Relaxed structures from a DFT study of interstitial H near the interface of amorphous SiO2 on amorphous InGaZnO4 (model 2)

They can include metastable forms and reference structures, such as a clean host or a free molecule. Learned potentials proposed many of the starting structures, and made any amorphous part.

A periodic cell (Ga20HIn20O150Si35Zn20, net moment 1 μB), relaxed in r2SCAN:
246
Lattice="11 0 0 0 11 0 0 0 26.7144" pbc="T T T"
O 4.683 3.006 0.004
In 8.344 5.738 0.048
In 10.993 8.951 0.014
Zn 8.948 1.018 0.192
O 6.957 1.367 0.21
O 3.537 8.984 0.19
Zn 10.569 3.357 0.439
O 7.145 3.923 0.53
O 6.712 6.93 0.708
O 6.89 9.498 0.933
O 9.8 10.488 0.984
Ga 2.505 10.401 1.051
Zn 2.672 7.464 1.276
O 9.772 7.728 1.257
Zn 6.127 0.197 1.486
Zn 3.126 2.015 1.598
O 4.179 0.185 1.729
O 9.449 2.337 1.679
H 1.597 4.189 1.661
O 4.008 6.178 1.754
O 1.396 9.094 1.785
O 0.653 4.273 1.865
O 9 5.316 2.049
O 1.651 0.816 2.057
Zn 10.784 6.416 2.221
In 8.604 9.183 2.268
Zn 10.579 0.767 2.359
In 7.901 3.454 2.564
In 5.782 6.726 2.575
O 3.299 3.328 2.923
O 1.542 6.771 2.944
O 6.518 2.031 3.266
In 3.024 5.331 3.436
O 7.506 7.699 3.467
Ga 4.447 10.332 3.461
O 8.862 10.854 3.507
Ga 1.55 8.554 3.626
O 6.271 10.324 3.575
O 6.764 5.117 3.658
O 3.452 8.831 3.689
Ga 8.529 6.005 3.803
In 0.144 3.657 3.864
Zn 4.758 2.509 4
Zn 1.869 0.806 4.137
O 0.156 1.658 4.143
O 3.794 0.733 4.449
Ga 7.305 0.737 4.413
O 9.171 4.079 4.36
O 10.117 6.741 4.361
O 4.534 6.453 4.452
O 0.844 10.026 4.564
Zn 10.048 0.139 5.092
O 1.579 4.698 5.096
Zn 6.877 8.738 5.08
Ga 5.773 5.247 5.341
O 4.478 3.838 5.426
O 1.769 7.827 5.52
Ga 3.7 7.866 5.484
O 8.609 1.411 5.603
O 5.053 9.142 5.904
In 0.216 6.396 6.128
O 8.281 9.63 6.085
O 6.145 1.05 6.171
Ga 2.765 3.67 6.185
O 6.673 6.807 6.154
O 2.418 1.851 6.346
In 9.04 3.306 6.392
O 7.01 4.268 6.422
Ga 1.056 9.537 6.43
In 4.239 0.211 6.5
O 10.975 0.044 6.874
O 3.961 6.803 7.034
O 9.53 5.351 7.116
O 2.687 9.906 7.205
Zn 7.867 0.43 7.252
Zn 6.211 2.709 7.322
Ga 0.891 1.529 7.414
O 10.926 3.091 7.358
Ga 7.726 5.84 7.355
O 10.843 8.373 7.419
Zn 5.584 7.845 7.468
Ga 9.02 8.882 7.57
O 2.859 4.196 7.921
O 8.075 2.308 8.113
O 1.058 6.145 8.174
Ga 2.975 6.049 8.37
O 8.194 7.451 8.385
O 4.409 0.666 8.576
Zn 0.006 4.544 8.67
O 8.363 10.183 8.765
Zn 3.335 2.551 8.873
O 5.411 3.093 9.017
O 5.415 8.805 9.041
O 1.657 1.477 9.088
O 7.198 5.268 9.088
In 3.524 9.754 9.143
Ga 0.649 7.86 9.215
O 2.566 7.785 9.537
Ga 8.599 2.737 9.813
O 4.188 5.818 9.804
Ga 8.72 6.207 9.835
Ga 5.648 4.681 9.93
O 0.51 9.624 10
Zn 9.829 10.604 10.002
O 9.502 4.416 10.145
O 9.957 1.54 10.157
O 10.331 7.111 10.244
In 7.031 8.972 10.297
In 5.254 1.357 10.438
Ga 0.685 2.025 10.525
O 3.682 2.675 10.847
O 1.038 3.844 10.835
O 3.492 10.629 11.04
O 7.355 2.188 11.097
Ga 3.705 7.118 11.131
O 7.881 7.148 11.196
O 6.097 10.649 11.32
O 8.738 9.767 11.507
Ga 2.732 3.948 11.662
In 1.567 10.143 11.726
O 5.892 4.768 11.764
Zn 10.58 4.702 11.918
O 5.308 7.897 11.864
O 0.903 1.125 12.099
O 2.985 5.718 12.234
In 9.657 7.977 12.258
O 2.706 8.3 12.266
In 7.654 0.434 12.419
Zn 6.912 3.412 12.673
In 4.404 9.681 12.739
In 6.684 6.441 12.781
O 10.775 6.327 12.859
Zn 1.469 7.069 13.156
O 0.308 9.091 13.292
O 2.591 3.445 13.431
O 6.194 1.844 13.48
O 8.071 4.757 13.539
O 10.334 3.482 13.604
O 8.161 7.608 13.843
O 2.447 10.519 13.79
O 8.991 0.727 13.858
In 0.951 2.124 13.889
O 5.594 10.483 14.201
In 3.472 5.104 14.26
O 5.28 6.249 14.423
Si 1.147 9.878 14.477
Si 9.169 4.113 14.574
Si 5.618 1.001 14.752
O 0.178 0.089 15.003
O 2.17 6.525 15.07
O 4.165 1.563 15.221
Si 9.537 10.993 15.153
O 8.298 3.039 15.43
Si 8.166 8.125 15.374
O 8.99 9.501 15.362
O 4.023 8.257 15.643
O 1.64 2.489 15.736
Si 5.299 7.262 15.725
O 9.849 5.025 15.754
O 6.6 8.176 15.819
O 1.439 8.937 15.752
O 6.603 1.156 16.046
Si 3.168 2.429 16.131
Si 2.514 7.78 16.054
O 3.878 4.003 16.154
O 9.199 0.802 16.501
Si 7.988 1.865 16.489
O 8.845 7.235 16.521
O 5.092 6.24 16.97
Si 9.396 5.838 17.084
Si 4.654 4.756 17.425
O 2.522 7.502 17.633
O 3.176 1.949 17.663
O 5.926 3.901 17.84
O 8.253 5.065 17.934
O 7.974 2.421 18.004
O 10.569 6.177 18.147
O 0.75 0.766 18.39
Si 7.398 3.828 18.517
O 3.639 4.814 18.655
Si 2.02 1.758 18.769
O 1.389 3.17 19.242
Si 2.568 7.897 19.202
O 9.862 9.759 19.236
Si 10.847 0.04 19.542
O 2.979 9.436 19.457
Si 10.846 6.535 19.71
O 1.13 7.505 19.804
O 2.887 1.067 19.957
O 3.651 7.023 20.008
O 7.334 3.832 20.126
Si 3.78 5.429 20.155
O 9.905 1.124 20.32
O 9.673 7.414 20.422
O 0.092 5.122 20.488
Si 2.547 10.593 20.519
Si 1.231 3.972 20.64
Si 9.273 8.978 20.581
O 0.948 10.506 20.619
O 5.22 5.186 20.773
O 7.679 9.036 20.945
O 2.617 4.73 21.023
Si 6.477 4.402 21.379
Si 9.362 0.582 21.759
O 0.96 2.844 21.767
O 9.801 9.974 21.809
O 7.738 0.525 21.858
O 3.185 10.463 21.968
O 7.349 5.439 22.221
Si 7.224 9.996 22.207
O 5.892 3.194 22.282
O 5.637 9.836 22.336
O 9.995 1.511 22.914
Si 4.375 10.557 23.033
Si 0.432 2.229 23.156
O 9.651 5.007 23.349
O 8.783 7.399 23.324
O 4.846 1.053 23.416
Si 8.267 5.864 23.478
Si 5.305 2.575 23.634
O 7.855 9.739 23.689
O 1.352 1.154 23.969
O 3.959 3.339 24.191
O 0.452 3.436 24.22
O 0.988 5.951 24.284
Si 8.872 8.653 24.346
O 3.824 9.832 24.361
Si 10.784 4.872 24.465
O 6.427 2.747 24.801
O 10.328 9.125 24.785
O 7.554 5.6 24.873
O 3.285 7.255 24.883
Si 2.087 6.297 25.422
Si 4.019 8.62 25.403
O 5.615 8.391 25.465
Si 1.18 1.152 25.598
Si 3.422 3.422 25.707
O 8.181 8.184 25.765
O 2.729 4.857 25.968
O 10.196 4.878 25.997
O 10.74 1.69 26.11
O 2.361 2.236 26.193
O 1.522 10.69 26.19
Si 6.33 2.801 26.421
O 1.32 7.062 26.618
Si 6.779 8.305 26.554

A periodic cell (Ga20HIn20O150Si35Zn20, charge +1), relaxed in r2SCAN:
246
Lattice="11 0 0 0 11 0 0 0 26.7144" pbc="T T T"
O 6.884 1.234 0.129
O 1.26 6.962 0.064
In 0.063 9.202 0.102
Zn 8.904 1.071 0.239
O 3.547 9.071 0.191
Zn 10.624 3.356 0.573
O 7.126 3.729 0.583
O 6.72 6.753 0.712
H 9.224 7.657 0.664
O 6.786 9.329 0.926
Zn 5.806 10.963 0.984
O 9.674 10.515 1.053
Ga 2.537 10.557 1.172
Zn 2.723 7.614 1.316
O 9.855 7.87 1.37
O 9.414 2.34 1.73
Zn 2.26 2.627 1.691
Zn 0.045 6.151 1.658
O 4.005 6.266 1.719
O 1.425 9.187 1.814
O 4.195 0.038 1.873
O 0.853 4.147 1.913
O 9.097 5.361 1.943
O 1.567 0.901 2.128
In 8.404 9.351 2.401
Zn 10.509 0.795 2.499
In 5.78 6.686 2.608
In 7.917 3.445 2.687
O 1.437 6.793 2.906
O 3.386 3.364 2.99
In 2.92 5.343 3.297
O 6.564 2.065 3.431
O 7.52 7.691 3.419
O 6.846 5.134 3.632
Ga 4.554 10.228 3.552
O 8.924 10.941 3.587
Ga 8.667 6.072 3.717
Ga 1.512 8.528 3.665
O 3.46 8.751 3.688
O 6.39 10.22 3.712
In 0.179 3.695 3.862
Zn 4.747 2.434 3.98
O 0.18 1.707 4.247
Zn 1.904 0.833 4.259
O 9.234 4.147 4.357
O 4.506 6.33 4.427
O 3.845 0.647 4.496
Ga 7.302 0.738 4.517
O 10.029 6.899 4.568
O 0.876 10.033 4.598
O 1.609 4.711 5.093
Zn 10.066 0.157 5.196
Zn 6.913 8.689 5.15
Ga 5.798 5.184 5.312
O 4.579 3.718 5.533
O 1.769 7.801 5.532
Ga 3.7 7.784 5.457
O 8.633 1.436 5.674
O 5.027 9.089 5.891
O 6.647 6.793 6.136
O 8.321 9.637 6.093
O 6.184 0.994 6.238
Ga 2.81 3.667 6.156
In 0.197 6.405 6.191
O 2.402 1.847 6.293
In 9.071 3.325 6.428
O 7.067 4.269 6.396
In 4.277 0.156 6.535
Ga 1.081 9.524 6.459
O 0.009 0.033 6.924
O 3.952 6.755 7.022
O 9.541 5.337 7.177
O 2.698 9.899 7.242
Zn 7.888 0.459 7.333
Zn 6.195 2.736 7.284
Ga 7.738 5.854 7.331
Ga 0.915 1.541 7.418
O 10.942 3.094 7.395
Zn 5.553 7.804 7.477
O 10.869 8.376 7.455
Ga 9.043 8.889 7.583
O 2.843 4.174 7.904
O 8.062 2.335 8.141
O 1.062 6.131 8.197
Ga 2.97 6.021 8.368
O 8.201 7.455 8.364
O 4.413 0.659 8.593
Zn 0.046 4.518 8.742
O 8.375 10.176 8.786
Zn 3.35 2.555 8.877
O 5.41 3.096 8.998
O 5.42 8.804 9.025
O 1.682 1.473 9.088
O 7.184 5.287 9.061
Ga 0.655 7.858 9.243
In 3.528 9.75 9.175
O 2.569 7.781 9.543
Ga 8.598 2.728 9.838
O 4.18 5.806 9.799
Ga 8.714 6.198 9.82
Ga 5.652 4.681 9.916
O 0.5 9.614 10.032
Zn 9.82 10.599 10.049
O 9.966 1.535 10.151
O 9.483 4.41 10.172
O 10.324 7.098 10.24
In 7.021 8.959 10.304
In 5.275 1.369 10.437
Ga 0.696 2.007 10.52
O 3.696 2.677 10.847
O 1.033 3.841 10.802
O 7.348 2.164 11.108
Ga 3.701 7.101 11.136
O 3.482 10.621 11.06
O 7.875 7.138 11.183
O 6.084 10.641 11.304
O 8.717 9.751 11.526
Ga 2.724 3.936 11.658
O 5.906 4.758 11.745
In 1.563 10.131 11.747
Zn 10.566 4.684 11.928
O 5.308 7.89 11.852
O 0.908 1.121 12.098
O 2.986 5.699 12.232
In 9.651 7.96 12.26
O 2.707 8.281 12.273
In 7.609 0.4 12.46
Zn 6.913 3.404 12.677
In 6.683 6.427 12.775
In 4.393 9.662 12.751
O 10.776 6.314 12.852
Zn 1.465 7.055 13.166
O 0.305 9.072 13.297
O 2.566 3.43 13.423
O 6.169 1.849 13.484
O 8.071 4.748 13.533
O 10.331 3.474 13.603
O 8.993 0.721 13.846
O 8.158 7.585 13.837
O 2.444 10.496 13.799
In 0.934 2.108 13.897
O 5.621 10.479 14.175
In 3.459 5.076 14.265
O 5.269 6.225 14.409
Si 1.141 9.858 14.486
Si 9.164 4.102 14.575
Si 5.608 0.993 14.755
O 0.172 0.073 14.999
O 2.164 6.506 15.067
Si 9.53 10.98 15.144
O 4.148 1.523 15.23
O 8.972 9.492 15.342
O 8.291 3.022 15.417
Si 8.164 8.107 15.369
O 4.022 8.235 15.633
O 1.629 2.463 15.74
Si 5.293 7.232 15.715
O 9.84 5.01 15.759
O 6.597 8.142 15.812
O 1.434 8.917 15.758
O 6.597 1.144 16.044
Si 3.154 2.395 16.141
Si 2.513 7.76 16.052
O 3.863 3.97 16.153
O 9.194 0.786 16.493
Si 7.986 1.852 16.482
O 8.864 7.234 16.517
O 5.082 6.207 16.956
Si 9.381 5.826 17.086
Si 4.64 4.728 17.421
O 2.523 7.478 17.629
O 3.161 1.913 17.673
O 5.905 3.865 17.842
O 8.211 5.064 17.91
O 7.98 2.413 17.993
O 10.539 6.142 18.174
O 0.739 0.738 18.433
Si 7.385 3.813 18.5
O 3.625 4.803 18.651
Si 2.018 1.727 18.793
Si 2.558 7.88 19.194
O 1.394 3.143 19.263
O 9.867 9.724 19.3
O 2.959 9.422 19.448
Si 10.847 0.013 19.591
Si 10.845 6.504 19.728
O 1.12 7.486 19.795
O 2.891 1.041 19.981
O 3.639 7.014 20.01
O 7.336 3.811 20.111
Si 3.781 5.422 20.146
O 9.895 1.082 20.38
O 0.109 5.099 20.515
O 9.688 7.374 20.48
Si 2.551 10.562 20.532
Si 9.297 8.937 20.645
Si 1.251 3.952 20.655
O 5.234 5.199 20.743
O 0.954 10.489 20.669
O 2.64 4.708 21.033
O 7.708 8.982 21.029
Si 6.489 4.418 21.347
Si 9.382 0.539 21.826
O 0.981 2.829 21.792
O 9.822 9.93 21.885
O 7.763 0.469 21.978
O 3.208 10.397 21.974
O 7.392 5.474 22.145
O 5.902 3.245 22.294
Si 7.254 9.935 22.29
O 5.666 9.787 22.392
O 10.023 1.488 22.964
Si 4.399 10.545 23.026
Si 0.454 2.221 23.176
O 4.853 1.058 23.344
O 9.607 4.903 23.403
O 8.874 7.327 23.413
Si 8.258 5.819 23.452
Si 5.294 2.578 23.608
O 7.852 9.633 23.788
O 1.366 1.155 24.019
O 3.931 3.302 24.184
O 0.482 3.429 24.248
O 0.902 5.967 24.385
Si 8.904 8.581 24.432
O 3.89 9.867 24.399
Si 10.755 4.829 24.508
O 6.415 2.712 24.788
O 7.434 5.54 24.789
O 3.129 7.338 24.939
O 10.329 9.107 24.912
Si 3.993 8.631 25.419
Si 2.027 6.292 25.503
O 5.572 8.232 25.474
Si 1.156 1.219 25.635
Si 3.422 3.435 25.707
O 8.209 8.043 25.854
O 10.155 4.823 26.046
O 2.772 4.889 25.952
O 10.703 1.709 26.157
O 2.283 2.336 26.243
O 1.542 10.78 26.277
Si 6.266 2.694 26.4
Si 6.741 8.116 26.551
O 4.672 2.997 26.686
In 8.173 5.409 26.671

A periodic cell (Ga20HIn20O150Si35Zn20, charge -1), relaxed in r2SCAN:
246
Lattice="11 0 0 0 11 0 0 0 26.7144" pbc="T T T"
O 6.955 1.388 0.097
In 8.335 5.729 0.074
O 3.522 9.009 0.138
In 10.989 8.999 0.093
Zn 8.995 1.077 0.165
Zn 10.662 3.405 0.448
O 7.199 3.906 0.505
H 1.77 4.624 0.495
O 6.652 6.886 0.721
O 6.812 9.468 0.915
Zn 5.91 0.155 1.046
O 9.749 10.525 0.997
Ga 2.539 10.519 1.057
O 1.325 4.111 1.191
Zn 2.633 7.519 1.248
O 9.766 7.794 1.355
O 9.485 2.392 1.642
Zn 2.427 2.557 1.708
O 4.207 0.046 1.78
O 3.892 6.184 1.755
O 1.447 9.181 1.777
O 1.618 0.884 2.066
O 8.961 5.339 2.084
In 8.505 9.207 2.299
Zn 10.536 0.794 2.413
Zn 10.64 6.487 2.472
In 7.898 3.432 2.585
In 5.674 6.654 2.596
O 1.454 6.87 2.952
O 3.458 3.347 3.063
O 6.566 2.003 3.329
In 2.789 5.282 3.37
O 7.411 7.647 3.46
Ga 4.514 10.292 3.475
O 8.902 10.843 3.529
Ga 1.604 8.631 3.625
O 6.672 5.069 3.659
O 3.507 8.777 3.709
In 0.102 3.772 3.752
O 6.316 10.217 3.756
Ga 8.422 5.964 3.881
Zn 4.809 2.442 4.059
Zn 1.879 0.907 4.192
O 0.131 1.705 4.187
Ga 7.332 0.682 4.415
O 9.049 4.077 4.399
O 3.799 0.67 4.477
O 4.42 6.309 4.472
O 9.967 6.792 4.481
O 0.9 10.07 4.59
Zn 10.098 0.194 5.108
Zn 6.831 8.701 5.109
O 1.664 4.825 5.324
Ga 5.718 5.179 5.361
Ga 3.681 7.764 5.489
O 8.592 1.36 5.641
O 1.76 7.853 5.552
O 4.586 3.666 5.671
O 4.985 9.065 5.985
In 0.251 6.36 6.119
O 8.226 9.598 6.124
O 6.123 1.01 6.229
O 6.633 6.77 6.159
Ga 2.796 3.679 6.256
O 2.4 1.849 6.371
In 9.02 3.27 6.386
O 7.035 4.271 6.445
Ga 1.062 9.525 6.446
In 4.231 0.156 6.514
O 10.963 0.017 6.91
O 3.941 6.735 7.077
O 9.549 5.332 7.151
Zn 7.816 0.407 7.267
Zn 6.12 2.731 7.265
Ga 7.731 5.825 7.346
O 2.648 9.941 7.284
Ga 0.886 1.506 7.434
O 10.856 3.022 7.438
Zn 5.549 7.796 7.5
O 10.847 8.364 7.453
Ga 9.027 8.867 7.566
O 2.81 4.138 8.031
O 8.029 2.288 8.124
O 1.054 6.146 8.232
Ga 2.955 5.991 8.409
O 8.2 7.434 8.383
O 4.41 0.649 8.611
Zn 10.965 4.552 8.62
O 8.363 10.158 8.79
Zn 3.319 2.485 8.914
O 5.41 3.09 9.03
O 1.632 1.429 9.126
O 7.191 5.27 9.101
O 5.413 8.767 9.079
Ga 0.646 7.845 9.229
In 3.534 9.739 9.172
O 2.565 7.788 9.588
Ga 8.594 2.74 9.79
O 4.179 5.806 9.842
Ga 8.712 6.206 9.831
Ga 5.645 4.677 9.935
O 0.495 9.599 10.044
Zn 9.841 10.605 9.992
O 9.928 1.535 10.215
O 9.499 4.415 10.154
O 10.323 7.103 10.27
In 7.056 8.991 10.281
In 5.304 1.37 10.424
Ga 0.664 2.018 10.544
O 3.697 2.632 10.888
O 1.047 3.815 10.896
O 7.358 2.203 11.102
O 3.496 10.601 11.073
Ga 3.69 7.12 11.15
O 7.874 7.163 11.191
O 6.118 10.656 11.329
O 8.752 9.775 11.523
Ga 2.753 3.923 11.676
In 1.571 10.13 11.744
O 5.884 4.767 11.778
Zn 10.586 4.719 11.9
O 5.291 7.89 11.902
O 0.899 1.108 12.116
O 2.971 5.705 12.249
In 9.662 7.98 12.248
O 2.701 8.288 12.317
In 7.695 0.454 12.401
Zn 6.916 3.418 12.675
In 6.683 6.449 12.771
In 4.413 9.681 12.76
O 10.763 6.325 12.882
Zn 1.458 7.058 13.174
O 0.299 9.092 13.316
O 6.219 1.84 13.488
O 2.628 3.429 13.456
O 8.085 4.772 13.52
O 10.351 3.493 13.605
O 8.156 7.623 13.837
O 2.448 10.521 13.814
O 9.019 0.78 13.85
In 0.962 2.131 13.884
O 5.6 10.48 14.228
In 3.486 5.108 14.257
O 5.299 6.236 14.437
Si 1.146 9.877 14.492
Si 9.184 4.134 14.557
Si 5.635 1.004 14.756
O 0.181 0.086 15.027
Si 9.54 0.03 15.146
O 2.18 6.514 15.091
O 4.18 1.564 15.221
O 8.934 9.56 15.339
O 8.3 3.075 15.421
Si 8.171 8.153 15.36
O 4.037 8.251 15.643
O 1.642 2.479 15.739
O 9.865 5.053 15.732
Si 5.31 7.252 15.732
O 6.617 8.154 15.847
O 1.447 8.931 15.765
O 6.615 1.182 16.056
Si 3.174 2.426 16.122
Si 2.527 7.778 16.059
O 3.883 4 16.155
O 9.212 0.842 16.497
Si 8 1.904 16.483
O 8.925 7.301 16.49
Si 9.408 5.879 17.049
O 5.091 6.237 16.981
Si 4.643 4.756 17.43
O 2.542 7.51 17.64
O 3.184 1.938 17.654
O 8.207 5.136 17.843
O 5.911 3.906 17.874
O 7.999 2.483 17.991
O 10.561 6.17 18.148
O 0.755 0.755 18.392
Si 7.411 3.891 18.488
O 3.611 4.829 18.643
Si 2.023 1.754 18.757
O 1.394 3.172 19.214
Si 2.571 7.904 19.207
O 9.881 9.74 19.247
Si 10.854 0.032 19.548
O 2.984 9.442 19.464
Si 10.85 6.533 19.707
O 1.125 7.515 19.791
O 2.892 1.074 19.95
O 3.639 7.024 20.025
O 7.421 3.954 20.094
Si 3.774 5.427 20.148
O 9.893 1.11 20.307
O 9.684 7.403 20.437
O 0.106 5.121 20.475
Si 2.557 10.604 20.524
Si 1.236 3.962 20.62
Si 9.29 8.968 20.599
O 0.958 10.514 20.631
O 5.229 5.185 20.724
O 2.624 4.712 21.017
O 7.699 9.009 20.962
Si 6.517 4.46 21.342
O 0.94 2.823 21.721
Si 9.351 0.583 21.753
O 9.81 9.979 21.817
O 7.73 0.5 21.85
O 3.211 10.479 21.965
O 5.986 3.195 22.188
O 7.306 5.527 22.225
Si 7.236 9.97 22.221
O 5.647 9.799 22.321
O 9.958 1.545 22.89
Si 4.419 10.585 23.01
Si 0.407 2.245 23.127
O 4.944 1.073 23.327
O 9.595 4.993 23.327
O 8.811 7.41 23.367
Si 5.386 2.602 23.547
Si 8.241 5.888 23.496
O 7.855 9.732 23.71
O 1.32 1.15 23.905
O 4.025 3.363 24.049
O 0.451 3.477 24.157
O 0.924 6.004 24.215
Si 10.75 4.895 24.433
Si 8.868 8.656 24.403
O 3.888 9.932 24.375
O 6.508 2.794 24.708
O 3.227 7.366 24.732
O 7.524 5.625 24.886
O 10.308 9.15 24.858
Si 2.07 6.377 25.301
O 5.592 8.344 25.434
Si 4.004 8.661 25.362
Si 1.209 1.192 25.544
Si 3.475 3.46 25.567
O 2.792 4.931 25.752
O 8.155 8.16 25.801
O 2.417 2.277 26.02
O 10.168 4.9 25.962
O 10.769 1.732 26.059
O 1.555 10.753 26.186
Si 6.36 2.856 26.331
O 1.337 7.09 26.547
O 4.741 3.127 26.569
Si 6.727 8.246 26.557

A periodic cell (Ga20HIn20O150Si35Zn20, charge +1), relaxed in r2SCAN:
246
Lattice="11 0 0 0 11 0 0 0 26.7144" pbc="T T T"
H 0.594 6.339 0.004
In 8.375 5.784 0.109
O 3.425 9.021 0.121
In 10.898 9.251 0.133
O 7.012 1.436 0.165
Zn 9.005 1.246 0.254
O 7.268 3.939 0.526
Zn 10.734 3.546 0.632
O 6.689 6.918 0.757
O 6.795 9.502 0.936
Zn 5.932 0.219 1.095
Ga 2.527 10.534 1.122
O 9.655 10.643 1.061
Zn 2.673 7.597 1.305
O 9.759 7.901 1.332
O 3.928 6.229 1.672
O 4.218 0.012 1.791
Zn 2.349 2.538 1.764
O 9.538 2.479 1.815
O 1.406 9.167 1.781
O 1.031 4.079 2.017
O 9.054 5.383 2.104
O 1.604 0.845 2.172
In 8.43 9.265 2.341
Zn 10.518 0.781 2.51
Zn 10.609 6.668 2.51
In 7.861 3.455 2.614
In 5.685 6.658 2.599
O 3.569 3.351 2.92
O 1.457 6.851 2.914
In 2.808 5.241 3.195
O 6.574 1.987 3.339
O 7.432 7.646 3.472
Ga 4.542 10.255 3.485
O 6.711 5.068 3.646
O 8.911 10.851 3.589
Ga 1.594 8.602 3.654
O 3.499 8.749 3.666
O 6.354 10.204 3.739
In 0.026 3.641 3.794
Ga 8.434 5.986 3.886
Zn 4.795 2.405 4.029
Zn 1.892 0.848 4.309
O 0.138 1.67 4.256
O 9.111 4.101 4.407
O 4.404 6.268 4.403
O 3.841 0.632 4.492
Ga 7.321 0.694 4.48
O 10.009 6.773 4.465
O 0.892 10.032 4.617
O 1.516 4.659 5.061
Zn 6.859 8.693 5.136
Zn 10.049 0.121 5.19
Ga 5.681 5.152 5.349
Ga 3.683 7.719 5.452
O 1.759 7.784 5.529
O 4.517 3.659 5.582
O 8.614 1.395 5.669
O 4.992 9.026 5.93
Ga 2.724 3.634 6.141
O 6.617 6.745 6.113
O 8.284 9.592 6.104
O 6.163 0.973 6.218
In 0.203 6.351 6.169
O 2.323 1.814 6.264
O 7.001 4.237 6.406
In 4.284 0.088 6.519
In 9.026 3.287 6.45
Ga 1.063 9.496 6.471
O 10.966 10.99 6.936
O 3.959 6.671 7.012
O 9.507 5.335 7.099
Zn 7.859 0.416 7.317
Zn 6.148 2.693 7.284
Ga 7.699 5.813 7.325
O 2.674 9.885 7.252
Ga 0.866 1.505 7.425
O 10.889 3.059 7.437
O 10.844 8.331 7.435
Zn 5.538 7.764 7.485
Ga 9.018 8.851 7.587
O 2.77 4.13 7.901
O 8.027 2.293 8.144
O 1.047 6.106 8.191
Ga 2.956 5.977 8.366
O 8.168 7.414 8.354
O 4.407 0.635 8.576
Zn 0.096 4.469 8.777
O 8.356 10.141 8.789
Zn 3.331 2.519 8.863
O 5.379 3.074 9.002
O 5.399 8.767 9.034
O 1.663 1.438 9.082
O 7.177 5.244 9.064
Ga 0.644 7.833 9.232
In 3.515 9.732 9.174
O 2.56 7.756 9.531
Ga 8.589 2.709 9.829
O 4.161 5.772 9.799
Ga 8.701 6.176 9.811
Ga 5.64 4.654 9.921
O 0.491 9.591 10.026
Zn 9.809 10.579 10.038
O 9.956 1.514 10.154
O 9.479 4.392 10.16
O 10.307 7.084 10.226
In 7.004 8.944 10.31
In 5.255 1.35 10.435
Ga 0.688 1.987 10.518
O 3.662 2.645 10.841
O 1.026 3.829 10.781
O 7.337 2.157 11.101
Ga 3.694 7.093 11.126
O 3.479 10.611 11.056
O 7.867 7.122 11.175
O 6.078 10.632 11.308
O 8.71 9.741 11.526
Ga 2.722 3.931 11.646
O 5.89 4.746 11.749
In 1.556 10.121 11.74
Zn 10.555 4.675 11.919
O 5.301 7.88 11.85
O 0.906 1.111 12.099
O 2.977 5.695 12.225
In 9.646 7.951 12.247
O 2.703 8.277 12.264
In 7.611 0.398 12.453
Zn 6.919 3.398 12.67
O 10.777 6.309 12.835
In 6.681 6.418 12.771
In 4.389 9.658 12.757
Zn 1.461 7.056 13.166
O 0.302 9.066 13.297
O 2.566 3.432 13.414
O 6.176 1.847 13.482
O 8.082 4.749 13.512
O 10.338 3.475 13.597
O 8.999 0.751 13.832
O 8.159 7.586 13.827
O 2.442 10.493 13.793
In 0.94 2.107 13.895
O 5.62 10.483 14.181
In 3.459 5.08 14.257
O 5.274 6.222 14.406
Si 1.137 9.859 14.482
Si 9.172 4.114 14.564
Si 5.615 0.999 14.756
O 0.17 0.078 14.991
Si 9.525 0.005 15.132
O 2.169 6.513 15.067
O 4.153 1.535 15.223
O 8.948 9.523 15.314
O 8.293 3.048 15.419
Si 8.17 8.122 15.354
O 4.03 8.243 15.61
O 1.639 2.478 15.735
O 9.857 5.034 15.734
Si 5.299 7.237 15.707
O 6.608 8.139 15.809
O 1.437 8.922 15.757
O 6.601 1.167 16.047
Si 2.523 7.771 16.047
Si 3.166 2.413 16.133
O 3.879 3.986 16.151
O 9.196 0.811 16.484
Si 7.989 1.879 16.487
O 8.905 7.271 16.496
O 5.084 6.224 16.954
Si 9.408 5.855 17.062
Si 4.651 4.744 17.425
O 2.553 7.504 17.626
O 3.18 1.948 17.668
O 5.921 3.895 17.859
O 8.224 5.102 17.871
O 7.992 2.45 17.997
O 10.564 6.156 18.156
O 0.765 0.765 18.413
Si 7.411 3.862 18.499
O 3.642 4.818 18.66
Si 2.035 1.759 18.784
Si 2.585 7.903 19.193
O 1.406 3.167 19.268
O 9.895 9.752 19.268
O 2.994 9.442 19.455
Si 10.873 0.038 19.57
Si 10.866 6.529 19.71
O 1.141 7.511 19.782
O 2.913 1.073 19.965
O 3.659 7.031 20.012
O 7.399 3.917 20.111
Si 3.803 5.439 20.155
O 9.926 1.116 20.353
O 0.128 5.129 20.508
O 9.704 7.401 20.451
Si 2.577 10.598 20.521
Si 9.313 8.965 20.61
Si 1.265 3.978 20.659
O 0.979 10.513 20.65
O 5.253 5.222 20.764
O 2.657 4.729 21.041
O 7.722 9.008 20.978
Si 6.52 4.449 21.362
Si 9.386 0.568 21.789
O 0.984 2.866 21.805
O 9.833 9.962 21.846
O 7.763 0.5 21.893
O 3.236 10.478 21.965
O 5.948 3.21 22.229
Si 7.258 9.967 22.23
O 7.353 5.471 22.271
O 5.671 9.77 22.344
O 10.016 1.507 22.943
Si 4.442 10.57 23.005
Si 0.442 2.245 23.18
O 5.002 1.037 23.361
O 9.637 4.983 23.417
O 8.842 7.391 23.406
Si 8.272 5.871 23.531
Si 5.4 2.572 23.584
O 7.867 9.721 23.729
O 1.354 1.195 24.037
O 4.013 3.255 24.147
O 1.037 5.942 24.191
O 0.448 3.446 24.26
Si 8.879 8.656 24.414
O 3.874 9.926 24.372
Si 10.816 4.893 24.478
O 6.53 2.802 24.74
O 3.261 7.351 24.788
O 7.58 5.61 24.941
O 10.325 9.145 24.887
Si 2.206 6.25 25.249
Si 4.005 8.687 25.377
O 5.581 8.369 25.492
Si 1.19 1.283 25.66
Si 3.531 3.416 25.674
O 2.877 4.888 25.82
O 8.16 8.178 25.822
O 10.364 5.049 26.071
O 10.786 1.868 26.228
O 2.402 2.33 26.238
O 1.484 10.821 26.288
Si 6.414 2.886 26.358
O 1.36 6.927 26.54
Si 6.74 8.277 26.584
O 4.805 3.106 26.651
